Relaxed structures from a DFT study of Cu at the coincidence interface of Ru(0001) with bcc Ta(110)

They can include metastable forms and reference structures, such as a clean host or a free molecule. Learned potentials proposed many of the starting structures, and made any amorphous part.

A periodic cell (CuRu83Ta40), relaxed in r2SCAN with the first 22 atoms held:
124
Lattice="-4.0563 7.0257 0 -6.7605 -7.0257 0 -0.5443 -0.341 24.4468" pbc="T T T"
Ta -5.84 -5.061 20.402
Ta -8.843 -3.606 20.443
Ta -6.482 -2.196 20.449
Ta -9.472 -0.865 20.43
Ta -4.063 -0.865 20.43
Ta -7.08 0.648 20.432
Ta -1.671 0.648 20.432
Ta -4.488 1.965 20.402
Ta -7.491 3.42 20.443
Ta -5.131 4.83 20.449
Ru -6.695 -4.581 22.696
Ru -5.197 -2.349 22.712
Ru -7.977 -2.241 22.729
Ru -2.569 -2.241 22.729
Ru -9.255 0.135 22.736
Ru -3.846 0.135 22.736
Ru -7.994 2.344 22.735
Ru -2.585 2.344 22.735
Ru -5.344 2.445 22.696
Ru -3.846 4.677 22.712
Ru -6.494 -0.021 22.759
Ru -1.085 -0.021 22.759
Ru -6.042 -5.841 0.43
Ru -7.426 -3.502 0.425
Ru -4.712 -3.523 0.418
Ru -8.759 -1.155 0.421
Ru -6.041 -1.189 0.425
Ru -3.351 -1.154 0.419
Ru -7.373 1.162 0.442
Ru -4.689 1.184 0.435
Ru -1.966 1.162 0.443
Ru -6.074 3.526 0.42
Ru -3.361 3.502 0.412
Ru -4.689 5.837 0.426
Ru -6.055 -4.283 2.535
Ru -4.69 -1.956 2.536
Ru -7.402 -1.95 2.529
Ru -1.996 -1.949 2.527
Ru -8.748 0.394 2.532
Ru -6.039 0.385 2.537
Ru -3.339 0.393 2.533
Ru -0.631 0.385 2.535
Ru -7.404 2.732 2.54
Ru -4.704 2.744 2.535
Ru -1.997 2.732 2.539
Ru -3.338 5.07 2.526
Ru -6.049 -5.851 4.672
Ru -7.404 -3.512 4.683
Ru -4.697 -3.51 4.685
Ru -8.753 -1.17 4.679
Ru -6.049 -1.17 4.675
Ru -3.341 -1.173 4.674
Ru -7.405 1.171 4.673
Ru -4.697 1.175 4.684
Ru -1.992 1.17 4.673
Ru -6.05 3.519 4.681
Ru -3.346 3.518 4.676
Ru -4.692 5.857 4.681
Ru -6.046 -4.291 6.821
Ru -7.391 -1.953 6.812
Ru -1.979 -1.953 6.811
Ru -4.69 -1.942 6.823
Ru -8.755 0.388 6.822
Ru -6.049 0.407 6.79
Ru -3.353 0.387 6.79
Ru -0.647 0.403 6.817
Ru -7.403 2.736 6.829
Ru -4.698 2.722 6.799
Ru -1.998 2.739 6.833
Ru -3.34 5.078 6.818
Ru -6.064 -5.86 8.922
Ru -7.389 -3.507 8.929
Ru -4.708 -3.491 8.927
Ru -8.728 -1.196 8.91
Ru -3.296 -1.201 8.918
Ru -6.04 -1.147 8.925
Ru -7.429 1.183 8.941
Cu -4.714 1.16 8.919
Ru -2.032 1.187 8.93
Ru -6.054 3.514 8.933
Ru -3.356 3.539 8.933
Ru -4.689 5.869 8.925
Ru -6.018 -4.354 11.072
Ru -7.274 -2.023 11.075
Ru -10.059 -1.879 11.062
Ru -4.654 -1.889 11.062
Ru -8.821 0.339 11.059
Ru -3.435 0.345 11.072
Ru -6.125 0.482 11.08
Ru -0.717 0.479 11.051
Ru -4.662 2.641 11.081
Ru -7.456 2.782 11.08
Ru -2.027 2.791 11.071
Ru -5.927 4.999 11.078
Ta -7.406 -4.312 13.346
Ta -6.052 2.717 13.343
Ta -3.649 4.052 13.342
Ta -5.001 -2.959 13.354
Ta -8.047 -1.463 13.37
Ta -2.641 -1.466 13.37
Ta -10.866 -0.165 13.367
Ta -5.467 -0.159 13.38
Ta -8.443 1.325 13.363
Ta -3.019 1.308 13.358
Ta -5.926 -5.004 15.721
Ta -8.883 -3.625 15.718
Ta -6.477 -2.207 15.737
Ta -9.447 -0.802 15.722
Ta -4.035 -0.804 15.728
Ta -6.99 0.591 15.74
Ta -1.578 0.586 15.736
Ta -4.571 2.018 15.717
Ta -7.53 3.401 15.722
Ta -5.123 4.815 15.733
Ta -7.39 -4.325 18.048
Ta -6.037 2.702 18.047
Ta -4.985 -2.906 18.068
Ta -7.946 -1.524 18.069
Ta -2.537 -1.525 18.068
Ta -10.938 -0.098 18.063
Ta -5.53 -0.097 18.067
Ta -8.486 1.304 18.069
Ta -3.078 1.303 18.068
Ta -3.631 4.121 18.067

A slab (CuRu83Ta40), relaxed in r2SCAN with the first 22 atoms held:
124
Lattice="-4.0563 7.0257 0 -6.7605 -7.0257 0 0 0 34.99" pbc="T T F"
Ta -5.84 -5.061 13.443
Ta -4.488 1.965 13.443
Ta -6.482 -2.196 13.49
Ta -9.472 -0.865 13.47
Ta -4.063 -0.865 13.47
Ta -7.08 0.648 13.472
Ta -1.671 0.648 13.472
Ta -7.491 3.42 13.483
Ta -2.083 3.42 13.483
Ta -5.131 4.83 13.49
Ru -6.695 -4.581 15.737
Ru -5.344 2.445 15.737
Ru -5.197 -2.349 15.753
Ru -7.977 -2.241 15.77
Ru -2.569 -2.241 15.77
Ru -6.494 -0.021 15.8
Ru -1.085 -0.021 15.8
Ru -9.255 0.135 15.776
Ru -3.846 0.135 15.776
Ru -7.994 2.344 15.776
Ru -2.585 2.344 15.776
Ru -3.846 4.677 15.753
Ta -7.411 -4.319 6.499
Ta -4.972 -2.914 6.499
Ta -7.948 -1.505 6.504
Ta -2.54 -1.505 6.504
Ta -5.511 -0.103 6.498
Ta -0.102 -0.103 6.499
Ta -8.49 1.304 6.502
Ta -3.081 1.303 6.502
Ta -6.059 2.707 6.499
Ta -3.621 4.112 6.499
Ta -5.918 -5.018 8.765
Ta -3.484 -3.614 8.759
Ta -6.462 -2.211 8.764
Ta -9.439 -0.806 8.764
Ta -4.032 -0.806 8.764
Ta -7.001 0.597 8.765
Ta -1.593 0.597 8.765
Ta -4.566 2.008 8.765
Ta -2.132 3.412 8.759
Ta -5.109 4.815 8.764
Ta -7.392 -4.325 11.09
Ta -4.983 -2.901 11.106
Ta -7.942 -1.518 11.109
Ta -2.534 -1.518 11.108
Ta -5.527 -0.098 11.109
Ta -0.119 -0.097 11.108
Ta -8.488 1.305 11.111
Ta -3.079 1.305 11.111
Ta -6.039 2.7 11.09
Ta -3.631 4.124 11.106
Ru -6.588 -6.182 17.917
Ru -5.257 -3.865 17.905
Ru -7.97 -3.841 17.908
Ru -9.303 -1.495 17.905
Ru -6.588 -1.531 17.91
Ru -3.895 -1.495 17.912
Ru -7.918 0.822 17.934
Ru -5.235 0.845 17.917
Ru -2.509 0.821 17.935
Ru -6.618 3.184 17.913
Ru -3.906 3.16 17.905
Ru -5.235 5.496 17.917
Ru -6.601 -4.623 20.018
Ru -7.95 -2.289 20.027
Ru -5.239 -2.296 20.012
Ru -2.542 -2.29 20.017
Ru -6.587 0.044 20.023
Ru -1.177 0.045 20.026
Ru -9.293 0.053 20.019
Ru -3.887 0.054 20.022
Ru -7.952 2.391 20.024
Ru -5.25 2.402 20.023
Ru -2.542 2.394 20.017
Ru -3.884 4.73 20.013
Ru -6.593 -6.192 22.154
Ru -7.947 -3.853 22.161
Ru -5.245 -3.851 22.174
Ru -9.299 -1.508 22.157
Ru -6.594 -1.512 22.156
Ru -3.891 -1.509 22.157
Ru -7.946 0.831 22.169
Ru -5.242 0.834 22.155
Ru -2.538 0.83 22.157
Ru -6.596 3.173 22.162
Ru -3.891 3.175 22.173
Ru -5.242 5.516 22.155
Ru -6.597 -4.635 24.302
Ru -7.947 -2.29 24.309
Ru -5.241 -2.286 24.303
Ru -2.54 -2.288 24.3
Ru -3.891 0.05 24.306
Ru -9.302 0.052 24.3
Ru -6.592 0.05 24.303
Ru -1.185 0.051 24.311
Ru -7.948 2.393 24.312
Ru -5.241 2.393 24.306
Ru -2.537 2.395 24.301
Ru -3.89 4.739 24.302
Ru -6.599 -6.195 26.442
Ru -7.944 -3.835 26.411
Ru -5.246 -3.849 26.436
Ru -9.279 -1.512 26.414
Ru -6.615 -1.519 26.417
Ru -3.883 -1.505 26.448
Ru -7.946 0.829 26.438
Ru -5.24 0.836 26.439
Ru -2.538 0.835 26.435
Ru -6.595 3.173 26.436
Ru -3.891 3.176 26.437
Ru -5.251 5.509 26.443
Ru -6.579 -4.66 28.477
Ru -5.245 -2.29 28.476
Ru -2.544 -2.291 28.484
Ru -1.203 0.038 28.48
Ru -9.325 0.074 28.478
Ru -6.581 0.062 28.477
Ru -3.863 0.085 28.481
Ru -7.939 2.399 28.488
Ru -5.265 2.367 28.485
Ru -2.54 2.381 28.476
Ru -3.885 4.759 28.474
Cu -7.947 -2.291 28.581

A slab (CuRu84Ta40), relaxed in r2SCAN with the first 22 atoms held:
125
Lattice="-4.0563 7.0257 0 -6.7605 -7.0257 0 0 0 34.99" pbc="T T F"
Ta -5.84 -5.061 13.443
Ta -4.488 1.965 13.443
Ta -6.482 -2.196 13.49
Ta -9.472 -0.865 13.47
Ta -4.063 -0.865 13.47
Ta -7.08 0.648 13.472
Ta -1.671 0.648 13.472
Ta -7.491 3.42 13.483
Ta -2.083 3.42 13.483
Ta -5.131 4.83 13.49
Ru -6.695 -4.581 15.737
Ru -5.344 2.445 15.737
Ru -5.197 -2.349 15.753
Ru -7.977 -2.241 15.77
Ru -2.569 -2.241 15.77
Ru -6.494 -0.021 15.8
Ru -1.085 -0.021 15.8
Ru -9.255 0.135 15.776
Ru -3.846 0.135 15.776
Ru -7.994 2.344 15.776
Ru -2.585 2.344 15.776
Ru -3.846 4.677 15.753
Cu -5.919 -5.023 4.611
Ta -7.48 -4.278 6.504
Ta -4.986 -2.963 6.457
Ta -7.949 -1.507 6.482
Ta -2.541 -1.505 6.492
Ta -5.5 -0.117 6.496
Ta -0.09 -0.054 6.458
Ta -8.421 1.261 6.508
Ta -3.094 1.308 6.49
Ta -6.049 2.702 6.488
Ta -3.634 4.126 6.496
Ta -5.919 -5.018 8.761
Ta -6.458 -2.217 8.762
Ta -9.443 -0.801 8.762
Ta -4.022 -0.811 8.756
Ta -6.977 0.581 8.799
Ta -1.595 0.605 8.757
Ta -4.566 2.008 8.772
Ta -7.54 3.404 8.751
Ta -2.156 3.428 8.793
Ta -5.118 4.82 8.757
Ta -7.39 -4.325 11.093
Ta -4.983 -2.91 11.103
Ta -7.942 -1.518 11.112
Ta -2.534 -1.519 11.105
Ta -5.522 -0.106 11.108
Ta -0.119 -0.09 11.105
Ta -8.49 1.305 11.114
Ta -3.078 1.307 11.112
Ta -6.042 2.697 11.092
Ta -3.637 4.131 11.107
Ru -6.587 -6.182 17.916
Ru -5.257 -3.866 17.904
Ru -7.97 -3.842 17.913
Ru -9.304 -1.496 17.91
Ru -6.586 -1.53 17.915
Ru -3.895 -1.495 17.91
Ru -7.917 0.821 17.933
Ru -5.235 0.844 17.916
Ru -2.509 0.821 17.933
Ru -6.617 3.184 17.913
Ru -3.905 3.16 17.904
Ru -5.234 5.495 17.916
Ru -6.602 -4.624 20.021
Ru -7.949 -2.289 20.017
Ru -5.237 -2.295 20.016
Ru -2.541 -2.289 20.018
Ru -6.585 0.045 20.026
Ru -1.177 0.045 20.026
Ru -9.294 0.054 20.022
Ru -3.886 0.054 20.022
Ru -7.95 2.393 20.02
Ru -5.25 2.402 20.021
Ru -2.541 2.393 20.02
Ru -3.885 4.73 20.016
Ru -6.592 -6.192 22.156
Ru -7.947 -3.852 22.162
Ru -5.243 -3.851 22.162
Ru -9.299 -1.508 22.158
Ru -6.593 -1.511 22.156
Ru -3.891 -1.508 22.158
Ru -7.945 0.832 22.158
Ru -5.24 0.834 22.156
Ru -2.537 0.832 22.158
Ru -6.595 3.173 22.162
Ru -3.891 3.175 22.161
Ru -5.24 5.515 22.156
Ru -6.594 -4.631 24.306
Ru -7.946 -2.289 24.304
Ru -5.241 -2.289 24.304
Ru -2.537 -2.289 24.304
Ru -9.297 0.052 24.304
Ru -6.594 0.052 24.305
Ru -3.889 0.052 24.304
Ru -1.186 0.052 24.305
Ru -7.946 2.395 24.305
Ru -5.242 2.395 24.306
Ru -2.538 2.395 24.305
Ru -3.889 4.737 24.304
Ru -6.595 -6.192 26.437
Ru -7.947 -3.851 26.439
Ru -5.242 -3.851 26.438
Ru -9.298 -1.508 26.44
Ru -6.594 -1.509 26.44
Ru -3.89 -1.508 26.44
Ru -7.946 0.833 26.44
Ru -5.243 0.834 26.437
Ru -2.538 0.833 26.44
Ru -6.595 3.175 26.439
Ru -3.89 3.175 26.438
Ru -5.242 5.516 26.44
Ru -6.594 -4.631 28.483
Ru -7.947 -2.289 28.483
Ru -5.243 -2.289 28.483
Ru -2.538 -2.289 28.483
Ru -9.301 0.052 28.483
Ru -6.596 0.051 28.483
Ru -3.892 0.052 28.484
Ru -1.187 0.051 28.483
Ru -7.947 2.394 28.483
Ru -5.242 2.395 28.483
Ru -2.538 2.394 28.483
Ru -3.891 4.737 28.483

A slab (CuRu83Ta40), relaxed in r2SCAN with the first 22 atoms held:
124
Lattice="-4.0563 7.0257 0 -6.7605 -7.0257 0 0 0 34.99" pbc="T T F"
Ta -5.84 -5.061 13.443
Ta -4.488 1.965 13.443
Ta -6.482 -2.196 13.49
Ta -9.472 -0.865 13.47
Ta -4.063 -0.865 13.47
Ta -7.08 0.648 13.472
Ta -1.671 0.648 13.472
Ta -7.491 3.42 13.483
Ta -2.083 3.42 13.483
Ta -5.131 4.83 13.49
Ru -6.695 -4.581 15.737
Ru -5.344 2.445 15.737
Ru -5.197 -2.349 15.753
Ru -7.977 -2.241 15.77
Ru -2.569 -2.241 15.77
Ru -6.494 -0.021 15.8
Ru -1.085 -0.021 15.8
Ru -9.255 0.135 15.776
Ru -3.846 0.135 15.776
Ru -7.994 2.344 15.776
Ru -2.585 2.344 15.776
Ru -3.846 4.677 15.753
Ta -7.411 -4.318 6.498
Ta -4.973 -2.914 6.499
Ta -7.948 -1.504 6.503
Ta -2.54 -1.505 6.503
Ta -5.511 -0.103 6.498
Ta -0.102 -0.103 6.498
Ta -8.49 1.304 6.501
Ta -3.081 1.304 6.501
Ta -6.059 2.707 6.498
Ta -3.621 4.112 6.498
Ta -5.918 -5.018 8.765
Ta -3.484 -3.614 8.759
Ta -6.462 -2.211 8.764
Ta -9.439 -0.806 8.764
Ta -4.031 -0.806 8.764
Ta -7.001 0.598 8.764
Ta -1.593 0.598 8.764
Ta -4.566 2.008 8.764
Ta -2.132 3.412 8.759
Ta -5.109 4.815 8.764
Ta -7.392 -4.325 11.09
Ta -4.983 -2.902 11.106
Ta -7.942 -1.518 11.107
Ta -2.534 -1.518 11.107
Ta -5.527 -0.097 11.108
Ta -0.119 -0.097 11.108
Ta -8.488 1.305 11.111
Ta -3.079 1.305 11.11
Ta -6.039 2.701 11.089
Ta -3.631 4.125 11.106
Ru -6.586 -6.182 17.913
Ru -5.257 -3.866 17.903
Ru -7.97 -3.842 17.91
Ru -9.303 -1.497 17.915
Ru -6.586 -1.532 17.912
Ru -3.895 -1.495 17.912
Ru -7.917 0.82 17.93
Ru -5.235 0.843 17.918
Ru -2.508 0.821 17.937
Ru -6.617 3.184 17.913
Ru -3.905 3.16 17.902
Ru -5.234 5.494 17.913
Ru -6.603 -4.624 20.019
Ru -7.949 -2.29 20.018
Ru -5.238 -2.295 20.014
Ru -2.541 -2.288 20.017
Ru -6.587 0.044 20.033
Ru -1.176 0.044 20.033
Ru -9.293 0.053 20.023
Ru -3.885 0.053 20.024
Ru -7.949 2.391 20.017
Ru -5.249 2.401 20.021
Ru -2.541 2.392 20.027
Ru -3.885 4.731 20.016
Ru -6.592 -6.189 22.155
Ru -7.943 -3.854 22.162
Ru -5.244 -3.852 22.159
Ru -9.299 -1.508 22.175
Ru -6.591 -1.514 22.157
Ru -3.89 -1.509 22.156
Ru -7.945 0.833 22.157
Ru -5.241 0.833 22.159
Ru -2.535 0.831 22.163
Ru -6.594 3.173 22.161
Ru -3.894 3.174 22.161
Ru -5.243 5.51 22.158
Ru -6.589 -4.629 24.302
Ru -7.95 -2.29 24.279
Ru -5.239 -2.291 24.304
Ru -2.541 -2.295 24.308
Ru -9.299 0.048 24.279
Ru -6.593 0.051 24.309
Ru -3.889 0.052 24.299
Ru -1.184 0.05 24.303
Ru -7.949 2.395 24.302
Ru -5.244 2.394 24.302
Ru -2.538 2.394 24.304
Ru -3.884 4.74 24.277
Ru -6.606 -6.177 26.439
Ru -7.938 -3.868 26.439
Ru -5.242 -3.853 26.449
Cu -9.296 -1.507 26.399
Ru -6.593 -1.513 26.439
Ru -3.894 -1.508 26.445
Ru -7.947 0.835 26.439
Ru -5.229 0.848 26.439
Ru -2.54 0.826 26.44
Ru -6.605 3.158 26.447
Ru -3.889 3.177 26.435
Ru -5.24 5.518 26.438
Ru -6.582 -4.625 28.499
Ru -7.939 -2.3 28.483
Ru -5.265 -2.28 28.489
Ru -2.517 -2.293 28.483
Ru -1.202 0.044 28.469
Ru -9.301 0.064 28.484
Ru -6.583 0.056 28.46
Ru -3.887 0.056 28.495
Ru -7.969 2.361 28.495
Ru -5.226 2.413 28.49
Ru -2.551 2.38 28.468
Ru -3.903 4.73 28.488

A slab (CuRu84Ta40), relaxed in r2SCAN with the first 22 atoms held:
125
Lattice="-4.0563 7.0257 0 -6.7605 -7.0257 0 0 0 34.99" pbc="T T F"
Ta -5.84 -5.061 13.443
Ta -4.488 1.965 13.443
Ta -6.482 -2.196 13.49
Ta -9.472 -0.865 13.47
Ta -4.063 -0.865 13.47
Ta -7.08 0.648 13.472
Ta -1.671 0.648 13.472
Ta -7.491 3.42 13.483
Ta -2.083 3.42 13.483
Ta -5.131 4.83 13.49
Ru -6.695 -4.581 15.737
Ru -5.344 2.445 15.737
Ru -5.197 -2.349 15.753
Ru -7.977 -2.241 15.77
Ru -2.569 -2.241 15.77
Ru -6.494 -0.021 15.8
Ru -1.085 -0.021 15.8
Ru -9.255 0.135 15.776
Ru -3.846 0.135 15.776
Ru -7.994 2.344 15.776
Ru -2.585 2.344 15.776
Ru -3.846 4.677 15.753
Ta -7.412 -4.32 6.499
Ta -4.973 -2.915 6.499
Ta -7.949 -1.506 6.504
Ta -2.54 -1.506 6.504
Ta -5.511 -0.104 6.498
Ta -0.103 -0.104 6.498
Ta -8.49 1.302 6.502
Ta -3.082 1.303 6.502
Ta -6.06 2.706 6.499
Ta -3.621 4.111 6.499
Ta -5.918 -5.018 8.765
Ta -3.484 -3.614 8.759
Ta -6.462 -2.211 8.764
Ta -9.44 -0.806 8.764
Ta -4.031 -0.806 8.764
Ta -7.002 0.597 8.765
Ta -1.593 0.597 8.765
Ta -4.566 2.008 8.765
Ta -2.132 3.412 8.759
Ta -5.11 4.814 8.764
Ta -7.392 -4.326 11.09
Ta -4.983 -2.902 11.107
Ta -7.943 -1.519 11.108
Ta -2.534 -1.519 11.108
Ta -5.527 -0.098 11.108
Ta -0.119 -0.098 11.108
Ta -8.488 1.304 11.11
Ta -3.08 1.304 11.11
Ta -6.04 2.7 11.09
Ta -3.631 4.124 11.107
Ru -6.587 -6.182 17.916
Ru -5.257 -3.866 17.905
Ru -7.969 -3.841 17.913
Ru -9.303 -1.496 17.91
Ru -6.585 -1.53 17.915
Ru -3.895 -1.496 17.911
Ru -7.917 0.821 17.934
Ru -5.235 0.844 17.916
Ru -2.508 0.821 17.934
Ru -6.617 3.184 17.913
Ru -3.905 3.16 17.905
Ru -5.233 5.496 17.916
Ru -6.602 -4.624 20.022
Ru -7.949 -2.29 20.018
Ru -5.237 -2.296 20.015
Ru -2.54 -2.29 20.017
Ru -6.585 0.044 20.026
Ru -1.177 0.045 20.026
Ru -9.294 0.053 20.022
Ru -3.886 0.053 20.022
Ru -7.949 2.392 20.02
Ru -5.249 2.401 20.023
Ru -2.541 2.392 20.02
Ru -3.885 4.73 20.016
Ru -6.592 -6.193 22.154
Ru -7.946 -3.852 22.162
Ru -5.242 -3.85 22.161
Ru -9.299 -1.509 22.156
Ru -6.591 -1.511 22.155
Ru -3.891 -1.509 22.161
Ru -7.944 0.831 22.156
Ru -5.239 0.831 22.155
Ru -2.537 0.83 22.157
Ru -6.595 3.175 22.161
Ru -3.891 3.175 22.162
Ru -5.242 5.514 22.155
Ru -6.594 -4.633 24.306
Ru -7.945 -2.29 24.304
Ru -5.241 -2.29 24.313
Ru -2.537 -2.29 24.312
Ru -9.296 0.053 24.302
Ru -6.595 0.053 24.303
Ru -3.888 0.051 24.312
Ru -1.185 0.052 24.303
Ru -7.946 2.393 24.303
Ru -5.241 2.395 24.307
Ru -2.537 2.395 24.304
Ru -3.888 4.737 24.304
Ru -6.594 -6.195 26.444
Ru -5.243 -3.86 26.434
Ru -7.946 -3.85 26.44
Ru -9.297 -1.507 26.441
Ru -6.6 -1.506 26.435
Ru -3.889 -1.509 26.45
Ru -5.246 0.837 26.431
Ru -2.533 0.837 26.434
Ru -6.594 3.169 26.434
Ru -3.889 3.176 26.435
Ru -5.236 5.518 26.433
Ru -7.946 0.832 26.452
Ru -6.59 -4.625 28.483
Ru -7.937 -2.284 28.484
Ru -5.275 -2.31 28.491
Ru -2.508 -2.304 28.492
Ru -9.302 0.047 28.489
Ru -1.186 0.049 28.489
Ru -6.594 0.05 28.492
Ru -3.888 0.086 28.492
Ru -7.946 2.395 28.491
Ru -5.241 2.395 28.48
Ru -2.542 2.389 28.479
Ru -3.897 4.738 28.481
Cu -3.897 -1.504 30.419

A slab (CuRu84Ta40), relaxed in r2SCAN with the first 22 atoms held:
125
Lattice="-4.0563 7.0257 0 -6.7605 -7.0257 0 0 0 34.99" pbc="T T F"
Ta -5.84 -5.061 13.443
Ta -4.488 1.965 13.443
Ta -6.482 -2.196 13.49
Ta -9.472 -0.865 13.47
Ta -4.063 -0.865 13.47
Ta -7.08 0.648 13.472
Ta -1.671 0.648 13.472
Ta -7.491 3.42 13.483
Ta -2.083 3.42 13.483
Ta -5.131 4.83 13.49
Ru -6.695 -4.581 15.737
Ru -5.344 2.445 15.737
Ru -5.197 -2.349 15.753
Ru -7.977 -2.241 15.77
Ru -2.569 -2.241 15.77
Ru -6.494 -0.021 15.8
Ru -1.085 -0.021 15.8
Ru -9.255 0.135 15.776
Ru -3.846 0.135 15.776
Ru -7.994 2.344 15.776
Ru -2.585 2.344 15.776
Ru -3.846 4.677 15.753
Ta -7.412 -4.319 6.499
Ta -4.973 -2.915 6.499
Ta -7.949 -1.506 6.504
Ta -2.54 -1.506 6.504
Ta -5.511 -0.104 6.498
Ta -0.103 -0.104 6.498
Ta -8.49 1.303 6.502
Ta -3.082 1.303 6.501
Ta -6.059 2.706 6.499
Ta -3.621 4.111 6.499
Ta -5.918 -5.018 8.765
Ta -3.484 -3.614 8.759
Ta -6.462 -2.211 8.764
Ta -9.44 -0.806 8.764
Ta -4.031 -0.806 8.764
Ta -7.001 0.597 8.765
Ta -1.593 0.597 8.765
Ta -4.566 2.008 8.765
Ta -2.132 3.412 8.759
Ta -5.11 4.814 8.764
Ta -7.392 -4.326 11.09
Ta -4.983 -2.902 11.107
Ta -7.942 -1.519 11.108
Ta -2.534 -1.519 11.108
Ta -5.527 -0.098 11.108
Ta -0.119 -0.098 11.108
Ta -8.488 1.304 11.11
Ta -3.08 1.304 11.11
Ta -6.04 2.7 11.09
Ta -3.631 4.124 11.107
Ru -6.587 -6.182 17.916
Ru -5.257 -3.865 17.905
Ru -7.969 -3.842 17.913
Ru -9.303 -1.496 17.91
Ru -6.585 -1.531 17.916
Ru -3.895 -1.496 17.91
Ru -7.917 0.821 17.933
Ru -5.234 0.844 17.916
Ru -2.508 0.821 17.933
Ru -6.617 3.184 17.913
Ru -3.905 3.16 17.905
Ru -5.234 5.495 17.916
Ru -6.601 -4.625 20.021
Ru -7.95 -2.289 20.017
Ru -5.236 -2.296 20.015
Ru -2.541 -2.289 20.018
Ru -6.585 0.045 20.026
Ru -1.177 0.044 20.027
Ru -9.295 0.053 20.022
Ru -3.885 0.052 20.023
Ru -7.949 2.392 20.019
Ru -5.25 2.401 20.021
Ru -2.541 2.391 20.02
Ru -3.885 4.73 20.016
Ru -6.591 -6.193 22.154
Ru -7.947 -3.854 22.159
Ru -5.242 -3.853 22.159
Ru -9.299 -1.508 22.156
Ru -6.592 -1.51 22.153
Ru -3.89 -1.509 22.157
Ru -7.943 0.832 22.159
Ru -5.242 0.834 22.158
Ru -2.537 0.831 22.157
Ru -6.595 3.171 22.163
Ru -3.891 3.174 22.159
Ru -5.241 5.514 22.156
Ru -6.595 -4.633 24.301
Ru -7.948 -2.291 24.299
Ru -5.238 -2.288 24.299
Ru -2.537 -2.29 24.309
Ru -9.297 0.051 24.309
Ru -6.594 0.05 24.311
Ru -3.888 0.051 24.309
Ru -1.185 0.052 24.304
Ru -7.947 2.394 24.309
Ru -5.241 2.395 24.311
Ru -2.536 2.393 24.3
Ru -3.89 4.739 24.301
Ru -6.595 -6.193 26.44
Ru -7.947 -3.853 26.442
Ru -5.251 -3.846 26.427
Ru -9.299 -1.509 26.442
Ru -6.594 -1.523 26.429
Ru -3.888 -1.508 26.441
Ru -7.946 0.833 26.439
Ru -5.242 0.832 26.437
Ru -2.537 0.832 26.442
Ru -6.595 3.175 26.439
Ru -3.879 3.181 26.427
Ru -5.242 5.517 26.441
Ru -6.591 -4.634 28.482
Ru -7.945 -2.287 28.482
Ru -5.24 -2.288 28.479
Ru -2.537 -2.295 28.488
Ru -6.598 0.025 28.492
Ru -9.293 0.055 28.488
Ru -3.894 0.055 28.488
Ru -1.188 0.051 28.483
Ru -7.968 2.405 28.493
Ru -5.218 2.409 28.491
Ru -2.542 2.391 28.483
Ru -3.893 4.735 28.481
Cu -6.588 1.613 30.45
